Relaxed structures from a DFT study of one Cu atom on free-standing monolayer InSe with one Se vacancy in the upper face

They can include metastable forms and reference structures, such as a clean host or a free molecule. Learned potentials proposed many of the starting structures, and made any amorphous part.

A slab (CuIn32Se31, net moment 1 μB), relaxed in r2SCAN+rVV10:
64
Lattice="16.0297 0 0 -8.0149 13.8821 0 0 0 19" pbc="T T F"
Se 0.035 0.079 6.605
Se -2.02 3.512 6.722
Se 2.034 3.57 6.665
Se -5.997 10.454 6.748
Se -3.93 13.879 6.695
Se 8.049 0.008 6.776
Se 6.04 3.512 6.775
Se 10.024 3.5 6.798
Se 0 6.967 6.762
Se 4.044 7.006 6.84
Se 8.009 6.994 6.825
Se 12.004 6.97 6.818
Se -1.995 10.418 6.762
Se 2.009 10.417 6.792
Se 4.029 13.852 6.807
Se 6.043 10.488 6.869
In 2.056 1.219 7.877
In 6.034 1.182 8.02
In 10.052 1.17 8.029
In 14.096 1.183 7.965
In 0.009 4.634 7.989
In 4.015 4.651 8.038
In -3.995 11.594 8.034
In -0.004 11.572 8.048
In 12.041 4.645 8.066
In 8.025 4.67 8.078
In -1.995 8.118 8.055
In 1.988 8.11 8.075
In 6.037 8.175 8.125
In 10.014 8.177 8.077
In 3.99 11.558 8.121
In 8.089 11.712 8.055
In 2.017 0.981 10.696
In 14.134 1.035 10.767
In 6.046 1.188 10.805
In 10.02 1.172 10.809
In -0.005 4.543 10.776
In 3.982 4.576 10.824
In -2.014 8.075 10.84
In -4.007 11.578 10.829
In -0.071 11.551 10.834
In 8.34 12.374 10.768
In 12.038 4.604 10.855
In 8.025 4.682 10.867
In 1.945 8.04 10.861
In 6.016 8.189 10.911
In 9.966 8.235 10.864
In 3.819 11.409 10.906
Cu 6.107 12.636 11.905
Se 1.966 3.298 12.014
Se 4.063 0.023 12.083
Se 14.059 3.332 12.073
Se 6.02 3.487 12.106
Se 10.024 3.463 12.125
Se -0.045 6.83 12.104
Se 3.986 6.904 12.091
Se 11.978 6.96 12.087
Se -2.051 10.385 12.127
Se -6.119 10.609 12.075
Se 0.018 13.881 12.092
Se 8.022 6.995 12.158
Se 1.826 10.327 12.19
Se 3.962 13.816 12.183
Se 5.77 10.367 12.395

A slab (CuIn32Se31, net moment 1 μB), relaxed in r2SCAN+rVV10:
64
Lattice="16.0297 0 0 -8.0149 13.8821 0 0 0 19" pbc="T T F"
Se -3.922 13.841 6.717
Se -7.918 13.85 6.701
Se 2.041 3.513 6.764
Se 6.065 3.469 6.839
Se 10.074 3.461 6.842
Se 0.011 6.914 6.837
Se 4.055 6.946 6.832
Se -5.986 10.369 6.813
Se -1.989 10.376 6.814
Se 2.02 10.407 6.826
Se 6.035 10.4 6.804
Se 0.064 13.859 6.834
Se -1.946 3.414 6.873
Se 8.054 6.926 6.858
Se 12.05 6.887 6.895
Se 4.095 13.876 6.903
In 6.036 1.124 8.039
In 2.084 1.154 7.994
In 10.078 1.149 8.097
In 0.049 4.594 8.127
In 4.031 4.617 8.083
In 8.073 4.613 8.125
In -1.977 8.079 8.123
In 2.022 8.082 8.059
In 6.055 8.114 8.109
In 10.053 8.093 8.138
In 0.001 11.539 8.082
In 4.047 11.535 8.093
In -3.998 11.565 8.057
In 8.052 11.593 8.089
In 14.198 1.088 8.179
In 12.095 4.561 8.158
In 1.821 1.24 10.812
In 5.882 1.177 10.823
In 1.998 8.005 10.844
In -4.097 11.601 10.844
In 14.881 0.821 10.904
In 10.087 1.22 10.869
In 12.14 4.489 10.949
In 0.026 4.583 10.924
In 4.044 4.632 10.87
In 8.078 4.615 10.911
In -2.017 8.084 10.907
In 6.047 8.11 10.896
In 10.011 8.133 10.926
In -0.126 11.506 10.863
In 4.066 11.511 10.875
In 7.832 11.827 10.914
Se 3.857 0.043 12.097
Se 12.115 0.004 12.144
Se 14.161 3.207 12.128
Se 6.045 3.451 12.146
Se 9.885 10.531 12.104
Se 2.075 3.504 12.188
Se 10.061 3.452 12.234
Se -0.005 6.929 12.179
Se 8.027 6.93 12.19
Se 12.032 6.882 12.155
Se 4.026 6.95 12.155
Se 1.922 10.346 12.21
Se -2.115 10.415 12.174
Se 5.996 10.389 12.231
Se -0.06 13.878 12.169
Cu 2.061 12.738 12.299

A slab (CuIn32Se31, net moment 1 μB), relaxed in r2SCAN+rVV10:
64
Lattice="16.0297 0 0 -8.0149 13.8821 0 0 0 19" pbc="T T F"
Se -7.926 13.801 6.722
Se 2.017 3.57 6.784
Se -3.925 13.87 6.769
Se 8.059 0.014 6.913
Cu 0.027 2.256 6.898
Se 6.016 3.477 6.902
Se 10.056 3.462 6.925
Se 14.015 3.479 6.919
Se 3.998 6.932 6.91
Se 8.021 6.93 6.9
Se 12.02 6.908 6.937
Se -0.015 6.987 6.865
Se -2.01 10.417 6.862
Se 2.001 10.42 6.881
Se 5.999 10.408 6.87
Se 10.007 10.4 6.855
Se 4.04 13.863 6.897
In -4.022 11.583 8.108
In 2.158 1.11 8.167
In 6.022 1.142 8.153
In 10.07 1.143 8.204
In 4.042 4.638 8.213
In 8.034 4.621 8.18
In 0.014 4.748 8.221
In -2.015 8.127 8.169
In 1.994 8.12 8.167
In 6.017 8.108 8.157
In 10.012 8.116 8.174
In 4.009 11.546 8.187
In 8.011 11.519 8.226
In -0.008 11.565 8.158
In 14.049 1.01 8.276
In 11.988 4.636 8.283
In 5.932 1.156 10.944
In 6.012 8.102 10.943
In -4.114 11.639 10.896
In -0.054 11.58 10.942
In 14.602 0.796 11.041
In 10.123 1.129 10.993
In 1.661 1.211 10.973
In 3.997 4.621 10.993
In 8.049 4.612 10.969
In 0.001 4.661 11.013
In -2.043 8.145 10.955
In 1.968 8.122 10.957
In 9.968 8.163 10.966
In 3.983 11.562 10.983
In 7.781 11.851 11.039
In 12.092 4.549 11.062
Se 3.817 0.072 12.148
Se 8.001 0.022 12.186
Se 12.201 0.002 12.192
Se 14.13 3.288 12.179
Se 6.019 3.467 12.225
Se 8.005 6.935 12.232
Se -0.046 6.992 12.248
Se 3.986 6.958 12.209
Se 11.998 6.951 12.213
Se 1.943 10.432 12.234
Se -2.109 10.477 12.194
Se 9.868 10.551 12.154
Se 10.036 3.443 12.275
Se 2 3.522 12.278
Se 5.946 10.366 12.277

A slab (CuIn32Se31, net moment 1 μB), relaxed in r2SCAN+rVV10:
64
Lattice="16.0297 0 0 -8.0149 13.8821 0 0 0 19" pbc="T T F"
Cu 8.013 11.542 6.455
Se 8.016 13.832 6.983
Se 8.015 0.007 7.116
Se -1.984 3.464 7.096
Se 1.982 3.471 7.088
Se 6.003 3.451 7.104
Se 10.026 3.451 7.105
Se 4.012 6.934 7.131
Se 8.014 6.894 7.095
Se 12.014 6.931 7.133
Se -0.002 6.95 7.099
Se -2.021 10.413 7.092
Se 2.017 10.413 7.093
Se 6.033 10.391 7.117
Se 9.994 10.39 7.113
Se -3.997 13.87 7.063
Se 3.999 13.869 7.069
In 1.987 1.114 8.329
In 14.047 1.108 8.339
In 5.995 1.141 8.386
In 10.034 1.141 8.389
In -0.001 4.638 8.39
In 3.989 4.598 8.376
In 8.015 4.581 8.387
In 12.039 4.596 8.38
In -2.001 8.105 8.382
In 1.997 8.105 8.381
In 6.041 8.061 8.391
In 9.986 8.061 8.392
In -4.016 11.587 8.371
In -0.002 11.56 8.361
In 4.011 11.585 8.375
In 8.014 11.533 8.973
In 14.476 1.131 11.144
In 1.566 1.151 11.136
In -0.005 11.583 11.142
In 5.911 1.138 11.176
In 10.117 1.137 11.178
In 3.979 4.589 11.16
In 8.015 4.575 11.176
In 12.051 4.586 11.164
In -0.002 4.699 11.184
In -2.015 8.138 11.166
In 2.007 8.137 11.166
In 6.04 8.108 11.185
In 9.983 8.112 11.186
In -4.087 11.58 11.166
In 4.075 11.576 11.171
In 7.999 12.01 11.861
Se 12.271 0.047 12.339
Se 3.755 0.051 12.337
Se 8.013 0.02 12.395
Se 5.987 3.448 12.447
Se -1.957 3.451 12.435
Se 1.959 3.46 12.438
Se 4.003 6.928 12.406
Se 8.013 6.895 12.45
Se 12.021 6.928 12.406
Se -2.033 10.469 12.416
Se 2.02 10.467 12.418
Se 10.041 3.447 12.45
Se -0.004 7.011 12.457
Se -5.976 10.373 12.538
Se 5.958 10.362 12.545

A slab (CuIn32Se31, net moment 1 μB), relaxed in r2SCAN+rVV10:
64
Lattice="16.0297 0 0 -8.0149 13.8821 0 0 0 19" pbc="T T F"
Se 6 3.45 6.843
Se 10.026 3.45 6.84
Se -1.98 3.489 6.807
Se 1.979 3.497 6.794
Se -3.995 6.926 6.827
Se 3.993 6.929 6.827
Se 8.013 6.908 6.824
Se -0.003 6.967 6.84
Se -2.012 10.427 6.834
Se 2.007 10.427 6.834
Se 6.001 10.379 6.792
Se 10.025 10.377 6.796
Se 8.02 13.804 6.814
Se -4.016 13.877 6.834
Se 4.017 13.877 6.84
Se 8.014 0.012 6.864
In 1.972 1.169 8.05
In 5.99 1.143 8.134
In 10.036 1.145 8.134
In 14.065 1.157 8.056
In 3.988 4.614 8.095
In 8.014 4.601 8.108
In 12.037 4.612 8.098
In 0.001 4.653 8.113
In -2.013 8.115 8.109
In 2.009 8.115 8.108
In 6.009 8.081 8.085
In 10.019 8.077 8.086
In 8.013 11.482 8.128
In -4.038 11.556 8.101
In -0.002 11.568 8.113
In 4.034 11.554 8.102
In 1.797 1.308 10.833
In 14.235 1.282 10.84
In 5.938 1.141 10.923
In 10.084 1.142 10.923
In 3.997 4.629 10.882
In 8.014 4.579 10.894
In 12.03 4.625 10.885
In 0.001 4.723 10.909
In -2.025 8.15 10.895
In 2.019 8.149 10.895
In 6.01 8.052 10.87
In 10.017 8.05 10.871
In 8.002 11.481 10.941
In -4.078 11.578 10.886
In -0.005 11.585 10.896
In 4.067 11.575 10.888
Cu 8.032 13.773 12.008
Se 3.808 0.04 12.112
Se 12.209 0.037 12.114
Se 8.011 0.019 12.164
Se -1.982 3.539 12.198
Se 5.986 3.461 12.175
Se 10.04 3.46 12.179
Se 1.985 3.554 12.208
Se -3.999 6.932 12.164
Se 3.996 6.935 12.161
Se 8.012 6.898 12.152
Se -0.004 7.031 12.177
Se 5.979 10.32 12.202
Se 10.036 10.324 12.194
Se -2.038 10.47 12.164
Se 2.026 10.468 12.164

A slab (CuIn32Se31, net moment 1 μB), relaxed in r2SCAN+rVV10:
64
Lattice="16.0297 0 0 -8.0149 13.8821 0 0 0 19" pbc="T T F"
Se -5.914 10.333 6.704
Se 5.921 10.345 6.717
Se -3.97 13.856 6.81
Se 3.999 13.858 6.848
Se 8.026 0.009 6.903
Se 10.038 3.45 6.907
Se -1.975 3.454 6.886
Se 1.979 3.47 6.862
Se 5.999 3.453 6.899
Se -3.974 6.894 6.865
Se 0 6.918 6.896
Se 3.977 6.907 6.856
Se 8.015 6.918 6.872
Se -1.991 10.406 6.871
Se 1.998 10.411 6.881
Se 8.052 13.765 7.172
In -2.001 8.095 8.148
In 2.001 8.095 8.148
In 5.981 8.091 8.097
In 10.05 8.089 8.098
In 8.025 11.177 8.113
In 4.039 11.542 8.126
In -4.033 11.55 8.101
In 5.998 1.131 8.164
In 10.041 1.133 8.18
In 2.167 1.201 8.2
In 13.935 1.17 8.185
In 0.008 4.612 8.193
In 3.984 4.615 8.154
In 8.016 4.61 8.154
In 12.049 4.606 8.17
In -0.001 11.565 8.156
Cu 16.004 0.028 9.699
In 3.992 4.643 10.943
In 8.013 4.614 10.936
In -2.025 8.145 10.932
In 2.011 8.14 10.934
In 6.012 8.127 10.89
In 10.003 8.14 10.89
In -4.087 11.611 10.897
In -0.013 11.597 10.934
In 4.059 11.594 10.922
In 7.967 11.616 10.906
In 1.807 1.25 11.02
In 5.931 1.155 10.958
In 10.08 1.154 10.972
In 14.19 1.22 11.028
In 12.034 4.638 10.96
In 0 4.685 10.986
Se 3.858 0.029 12.208
Se 8.005 0.031 12.2
Se 12.151 0.018 12.231
Se 5.994 3.477 12.214
Se 10.028 3.477 12.226
Se -4.026 6.974 12.197
Se -0.009 7.016 12.221
Se 4.013 6.97 12.197
Se 8.011 6.954 12.161
Se 6.019 10.411 12.227
Se 9.969 10.444 12.196
Se -2.057 10.474 12.179
Se 2.02 10.466 12.189
Se -1.983 3.515 12.296
Se 1.99 3.54 12.296

A slab (CuIn32Se31, net moment 1 μB), relaxed in r2SCAN+rVV10:
64
Lattice="16.0297 0 0 -8.0149 13.8821 0 0 0 19" pbc="T T F"
Se 16.015 0.007 6.718
Se 4.078 0.009 6.81
Se 1.997 3.53 6.812
Se 10.059 10.331 6.79
Se -1.966 10.39 6.843
Se 5.954 10.381 6.804
Se 8.031 0.015 6.941
Se 6.023 3.456 6.911
Se 10.045 3.455 6.924
Se -0.009 6.941 6.889
Se 4.001 6.941 6.895
Se 8.032 6.935 6.913
Se 12.015 6.918 6.943
Se 2.002 10.418 6.889
Cu -6.012 12.707 6.891
Se 12.076 0 6.955
Se 14.052 3.422 6.957
In 6.006 8.108 8.149
In 10.064 1.148 8.217
In 6.052 1.176 8.242
In 1.992 1.276 8.182
In 0.018 4.637 8.191
In 3.994 4.621 8.152
In 8.037 4.613 8.185
In 12.052 4.591 8.219
In -1.995 8.096 8.175
In 1.992 8.104 8.166
In 10.019 8.054 8.244
In -3.909 11.507 8.172
In 4.013 11.547 8.188
In 7.91 11.498 8.177
In 0.007 11.56 8.174
In 14.08 1.123 8.311
In 3.994 4.623 10.938
In 6.007 8.111 10.936
In -4.096 11.617 10.948
In 10.123 1.138 11.006
In 1.627 1.23 11.007
In 5.932 1.161 11.024
In 8.05 4.605 10.974
In 12.088 4.551 11.008
In 0.003 4.653 10.986
In -2.034 8.138 10.961
In 1.974 8.117 10.954
In 9.974 8.165 11.025
In -0.047 11.577 10.96
In 3.995 11.555 10.983
In 7.773 11.852 11.006
In 14.604 0.834 11.066
Se 3.792 0.065 12.149
Se 8.011 0.014 12.216
Se 12.211 0.001 12.186
Se -1.914 3.321 12.191
Se 6.006 3.491 12.237
Se 3.993 6.949 12.194
Se 7.993 6.933 12.234
Se 12.007 6.941 12.217
Se -0.038 6.983 12.24
Se 1.954 10.429 12.237
Se -2.09 10.463 12.228
Se 9.859 10.559 12.158
Se 2.012 3.541 12.282
Se 10.045 3.454 12.276
Se 5.959 10.367 12.28

A slab (CuIn32Se31, net moment 1 μB), relaxed in r2SCAN+rVV10:
64
Lattice="16.0297 0 0 -8.0149 13.8821 0 0 0 19" pbc="T T F"
Se 0.068 -0.001 6.603
Se -1.978 3.47 6.748
Se 2.022 3.548 6.695
Se 10.029 10.386 6.723
Se -3.923 13.868 6.668
Se 8.071 0.008 6.845
Se 10.044 3.447 6.829
Se 6.045 3.482 6.778
Se 8.025 6.94 6.799
Se 12.02 6.919 6.819
Se -0.008 6.955 6.764
Se 4.013 6.975 6.777
Se -1.998 10.409 6.765
Se 1.993 10.423 6.794
Se 5.977 10.453 6.808
Se 12.086 -0.001 6.871
In 2.065 1.18 7.878
In 6.017 1.16 8.043
In 0.01 4.634 8.034
In 4.023 4.643 8.021
In 6.021 8.128 8.03
In -4.015 11.583 7.991
In 8.054 11.624 7.964
In 10.08 1.149 8.13
In 14.17 1.157 8.054
In 8.039 4.624 8.081
In 12.072 4.592 8.078
In -2.001 8.104 8.056
In 1.987 8.102 8.05
In 10.025 8.114 8.067
In -0.014 11.557 8.079
In 3.973 11.568 8.122
In 1.838 1.265 10.696
In 14.87 1.043 10.766
In 5.936 1.168 10.828
In -0.009 4.632 10.829
In 4.034 4.65 10.806
In -2.047 8.109 10.841
In 1.936 8.055 10.837
In 6.006 8.098 10.811
In -4.101 11.616 10.777
In 7.944 11.731 10.766
In 10.08 1.123 10.917
In 12.097 4.52 10.864
In 8.05 4.617 10.869
In 9.988 8.132 10.856
In 3.76 11.495 10.907
In -0.097 11.555 10.866
Cu 5.964 12.863 11.909
Se 3.819 0.062 12.015
Se 7.953 0.007 12.097
Se 14.127 3.287 12.074
Se 2.034 3.515 12.083
Se 6.012 3.479 12.108
Se -0.064 6.922 12.128
Se 11.998 6.901 12.088
Se 3.997 6.965 12.095
Se 7.994 6.958 12.127
Se -2.141 10.437 12.106
Se 9.897 10.518 12.074
Se 10.051 3.459 12.161
Se 1.827 10.309 12.193
Se 5.915 10.413 12.181
Se 3.833 13.705 12.397

A slab (CuIn32Se31, net moment 1 μB), relaxed in r2SCAN+rVV10:
64
Lattice="16.0297 0 0 -8.0149 13.8821 0 0 0 19" pbc="T T F"
Se -1.983 3.497 6.778
Se -3.982 6.922 6.833
Se 5.969 10.333 6.755
Se -5.949 10.366 6.78
Se 3.946 13.832 6.752
Se -0.026 13.855 6.849
Se 6.009 3.435 6.874
Se 10.029 3.442 6.858
Se 0.017 6.899 6.87
Se 4.002 6.88 6.851
Se 8.026 6.912 6.858
Se -2.001 10.394 6.87
Se 1.999 10.374 6.859
Se 3.957 0.003 6.966
Se 2.011 3.372 6.966
Se 8.017 13.85 7.031
In 13.907 1.183 8.022
In 8.008 11.404 8.026
In 10.006 1.113 8.107
In 8.017 4.594 8.129
In 12.048 4.609 8.1
In -1.985 8.073 8.13
In 2.018 8.058 8.136
In 5.998 8.057 8.108
In 10.045 8.078 8.101
In 0.003 11.549 8.136
In 4.024 11.544 8.072
In 6.014 1.131 8.174
In 0.003 4.585 8.159
In 4.016 4.59 8.175
In -4.01 11.539 8.16
In 2.026 1.134 8.414
In 0.48 0.252 10.835
In 13.868 1.345 10.82
In 8.13 11.297 10.825
In 10.031 1.126 10.9
In 0.053 4.585 10.946
In 8.019 4.595 10.912
In 12.038 4.636 10.89
In -1.965 8.084 10.917
In 2.037 8.077 10.92
In 6.022 8.072 10.901
In 10.064 8.056 10.89
In -3.985 11.582 10.947
In 0.029 11.555 10.92
In 4.073 11.572 10.863
In 6.015 1.133 10.96
Cu 2.645 1.489 10.962
In 4.019 4.589 10.961
Se 3.984 0.001 12.204
Se 2.022 3.393 12.203
Se 10.047 3.448 12.16
Se -2.013 3.522 12.248
Se 6.044 3.454 12.23
Se -3.976 6.925 12.19
Se 0.035 6.928 12.196
Se 4.038 6.93 12.209
Se 8.041 6.926 12.161
Se -5.941 10.327 12.247
Se -1.966 10.393 12.196
Se 2.075 10.417 12.154
Se 6.064 10.414 12.174
Se 0.036 13.861 12.209
Se 4.065 13.875 12.175

A slab (CuIn32Se31, net moment 1 μB), relaxed in r2SCAN+rVV10:
64
Lattice="16.0297 0 0 -8.0149 13.8821 0 0 0 19" pbc="T T F"
Se 1.986 3.516 6.726
Se -5.968 10.36 6.681
Se 5.961 10.4 6.725
Se -7.961 13.849 6.666
Se -3.943 13.869 6.684
Se 8.053 0.021 6.825
Se 6.012 3.481 6.788
Se -0.022 6.935 6.803
Se 8.006 6.933 6.788
Se 12.023 6.897 6.823
Se 3.988 6.951 6.765
Se -1.992 10.404 6.776
Se 1.996 10.432 6.802
Se 12.062 0.037 6.88
Se 14.012 3.414 6.881
Se 10.036 3.459 6.867
In 2.05 1.156 7.924
In 8.038 11.524 7.922
In 6.006 1.157 8.046
In 3.988 4.636 8.033
In 5.994 8.107 8.033
In 10.016 8.101 8.044
In -4.02 11.574 7.988
In -0.006 4.614 8.068
In 8.009 4.629 8.083
In -2.019 8.102 8.074
In 1.99 8.105 8.053
In -0.012 11.578 8.074
In 4.014 11.578 8.066
In 14.138 1.089 8.171
In 10.04 1.152 8.154
In 12.035 4.611 8.153
In 15.192 0.482 10.729
In 1.935 1.285 10.746
In 7.87 11.563 10.745
In 5.929 1.177 10.833
In 3.996 4.66 10.819
In 1.967 8.121 10.836
In 5.978 8.09 10.82
In 9.96 8.16 10.831
In -4.09 11.615 10.777
In 9.989 1.14 10.941
In -0.001 4.645 10.853
In 8.005 4.632 10.867
In 12.021 4.664 10.94
In -2.051 8.135 10.857
In -0.055 11.592 10.857
In 3.992 11.561 10.851
Cu 13.213 1.629 11.956
Se 3.857 0.045 12.06
Se 7.91 0.018 12.143
Se 2.011 3.517 12.138
Se 5.975 3.487 12.114
Se -0.035 6.976 12.115
Se 3.972 6.961 12.11
Se 7.984 6.963 12.113
Se 11.954 7.025 12.142
Se 1.957 10.427 12.117
Se 5.975 10.381 12.136
Se -2.098 10.467 12.099
Se 9.903 10.519 12.06
Se 9.995 3.484 12.179
Se -1.976 3.675 12.334
Se 3.851 13.758 12.333
